Relaxed structures: I4mm BaSrTi2O6(100) [perovskite (110)] on P31c Si3N4(10-10)

1 cell of BaSrTi2O6(100) on 1 of Si3N4(10-10), with [010] along [0001]; the film is strained by +0.7% and −2.3% in the plane and +0.7% along its normal. The learned potential PET-MAD placed the film on the substrate, for up to three pairs of terminations. DFT then relaxed up to 6 Å on each side of the interface, with the rest of the substrate held and the rest of the film rigid, and the same atoms of each slab alone.

The strained slab of I4mm BaSrTi2O6(100) [perovskite (110)] alone (7 Ba, 42 O, 7 Sr and 14 Ti atoms), relaxed in r2SCAN+rVV10:
70
Lattice="5.6136 0 0 0 7.7442 0 0 0 33.6" pbc="T T F"
O 0.91 2.658 7.268
O 0.91 6.214 7.269
O 2.592 0.564 8.188
Ba 5.253 0.564 8.165
O 2.767 4.436 8.3
Ti 2.242 2.522 8.373
Ti 2.242 6.35 8.374
Sr 5.253 4.436 8.498
O 4.058 2.46 9.716
O 4.058 6.409 9.717
O 1.221 2.46 9.873
O 1.221 6.41 9.874
Sr 2.469 0.57 11.207
O 5.379 0.561 11.193
Ti 5.246 2.485 11.175
Ba 2.512 4.439 11.203
O 5.35 4.432 11.155
Ti 5.246 6.398 11.176
O 1.137 2.499 12.616
O 3.925 2.491 12.559
O 1.133 6.354 12.62
O 3.928 6.368 12.563
O 2.5 0.542 13.99
Ba 5.309 0.582 13.992
Ti 2.503 2.539 13.993
O 2.503 4.415 13.992
Sr 5.309 4.461 13.992
Ti 2.502 6.411 13.993
O 1.1 2.489 15.397
O 3.902 2.485 15.397
O 1.096 6.358 15.392
O 3.905 6.364 15.395
O 5.31 0.543 16.799
Sr 2.502 0.589 16.799
Ti 5.309 2.539 16.8
O 5.307 4.415 16.797
Ba 2.502 4.454 16.799
Ti 5.309 6.411 16.8
O 1.098 2.492 18.202
O 3.903 2.486 18.2
O 1.095 6.357 18.204
O 3.907 6.361 18.204
O 2.5 0.542 19.605
Ba 5.309 0.582 19.607
Ti 2.503 2.539 19.608
O 2.503 4.415 19.606
Sr 5.309 4.461 19.607
Ti 2.502 6.411 19.608
O 1.1 2.489 21.012
O 3.902 2.485 21.012
O 1.096 6.358 21.007
O 3.905 6.364 21.009
Sr 2.501 0.58 22.384
O 5.32 0.552 22.399
Ti 5.238 2.5 22.426
Ba 2.494 4.443 22.389
O 5.3 4.423 22.435
Ti 5.37 6.41 22.426
O 1.181 2.432 23.69
O 3.81 6.446 23.687
O 4.042 2.473 23.919
O 0.948 6.364 23.935
Sr 5.289 4.433 25.126
Ti 2.205 2.512 25.183
O 2.52 4.423 25.177
Ti 2.779 6.359 25.177
O 2.488 0.562 25.34
Ba 5.302 0.562 25.407
O 0.899 2.635 26.342
O 4.08 6.244 26.343

The interface (7 Ba, 48 N, 42 O, 36 Si, 7 Sr and 14 Ti atoms), relaxed in r2SCAN+rVV10:
154
Lattice="5.6136 0 0 0 7.7442 0 0 0 53.76" pbc="T T F"
Si 5.57 0.753 6.902
N 1.598 1.053 7.045
N 2.188 3.832 7.179
N 4.275 1.631 7.375
N 0.08 6.882 7.394
Si 2.639 2.337 7.527
N 2.951 6.314 7.751
Si 1.681 7.311 8.005
Si 2.659 4.718 8.494
Si 4.455 6.425 8.514
Si 4.406 1.581 9.193
N 4.346 4.861 9.19
N 2.893 2.305 9.344
N 0.167 2.429 9.681
N 1.585 7.73 9.674
N 4.462 7.704 9.688
N 1.467 4.974 9.808
Si 5.582 4.106 10.119
Si 1.6 1.611 10.206
Si 1.617 6.413 10.758
Si 4.442 7.4 11.361
N 0.223 6.506 11.779
N 3.018 6.502 11.756
N 1.53 1.687 11.927
N 5.298 3.872 11.851
N 4.337 1.158 12.232
Si 5.612 2.301 12.502
Si 5.612 5.221 12.886
Si 2.806 1.349 13.052
Si 2.806 6.173 13.436
N 1.53 5.03 13.707
N 4.337 5.559 14.012
N 2.491 0 14.087
N 3.025 2.628 14.21
N 0.218 2.664 14.189
Si 1.64 3.558 14.623
Si 4.447 2.557 15.201
Si 4.447 5.501 15.744
Si 2.806 0.222 15.773
N 4.337 1.028 16.017
N 1.644 3.872 16.323
N 4.45 3.872 16.323
N 0.218 6.324 16.344
N 3.025 6.324 16.302
N 1.53 1.028 16.628
Si 5.612 0.222 16.872
Si 1.64 5.501 16.901
Si 1.64 2.557 17.444
Si 4.447 3.558 18.022
N 0.218 2.628 18.435
N 3.025 2.664 18.456
N 5.298 0 18.558
N 1.53 5.559 18.634
N 4.337 5.03 18.939
Si 5.612 6.173 19.209
Si 5.612 1.349 19.593
Si 2.806 5.221 19.759
Si 2.806 2.301 20.143
N 1.53 1.158 20.413
N 4.336 1.694 20.709
N 2.5 3.873 20.809
N 0.227 6.523 20.892
N 3.034 6.503 20.911
Si 1.645 7.428 21.326
Si 4.455 6.427 21.907
Si 4.466 1.647 22.436
Si 2.812 4.091 22.505
N 4.34 4.915 22.754
N 4.485 0.025 23.002
N 3.038 2.441 23.037
N 0.252 2.463 23
N 1.643 7.731 23.015
N 1.553 4.869 23.409
Si 1.629 1.615 23.586
Si 5.601 4.085 23.648
Si 1.603 6.412 24.189
Si 4.572 7.411 24.689
N 5.149 3.724 25.225
N 0.249 6.504 25.184
N 2.993 6.796 25.156
N 1.495 1.575 25.401
N 4.354 1.026 25.872
Si 5.566 2.291 25.942
Si 2.687 0.507 26.059
Ba 4.423 5.249 27.047
O 0.007 2.803 27.564
O 2.544 7.669 27.598
O 1.312 5.191 28.64
Sr 4.17 1.28 29.003
Ti 1.147 3.243 29.043
Ti 1.466 7.049 29.044
O 1.244 1.318 29.163
O 2.762 3.271 30.176
O 5.481 7.047 30.183
O 5.556 3.384 30.345
O 2.686 7.006 30.338
O 4.133 1.309 31.596
Ba 1.316 1.289 31.74
Ti 4.054 3.26 31.66
Sr 1.319 5.155 31.729
Ti 4.183 7.036 31.67
O 4.103 5.175 31.776
O 2.704 3.235 33.044
O 5.538 7.107 33.047
O 5.519 3.227 33.092
O 2.732 7.135 33.096
O 1.314 1.316 34.49
Sr 4.121 1.269 34.49
Ti 1.314 3.192 34.491
Ba 4.121 5.149 34.49
O 1.317 5.188 34.488
Ti 1.315 7.064 34.491
O 2.716 3.242 35.895
O 5.529 3.246 35.895
O 2.721 7.117 35.89
O 5.525 7.111 35.893
Ba 1.314 1.277 37.297
O 4.123 1.316 37.295
Ti 4.121 3.192 37.299
Sr 1.315 5.141 37.298
O 4.121 5.188 37.297
Ti 4.121 7.064 37.298
O 2.718 3.239 38.7
O 5.528 3.245 38.698
O 2.722 7.118 38.702
O 5.523 7.114 38.703
O 1.314 1.316 40.104
Sr 4.121 1.269 40.105
Ti 1.314 3.192 40.106
Ba 4.121 5.149 40.105
O 1.317 5.188 40.103
Ti 1.315 7.064 40.106
O 2.716 3.242 41.51
O 5.529 3.246 41.51
O 2.721 7.117 41.505
O 5.525 7.111 41.507
Ba 1.322 1.288 42.887
O 4.13 1.308 42.933
Ti 4.192 3.231 42.924
Sr 1.315 5.15 42.882
O 4.111 5.179 42.897
Ti 4.06 7.065 42.924
O 2.636 3.299 44.188
O 0.006 7.029 44.185
O 5.388 3.258 44.417
O 2.869 7.111 44.433
Sr 4.142 1.298 45.624
O 1.297 1.307 45.675
Ti 1.612 3.219 45.681
Ti 1.038 7.116 45.675
O 1.329 5.169 45.838
Ba 4.128 5.169 45.905
O 2.918 3.096 46.84
O 5.35 7.231 46.842
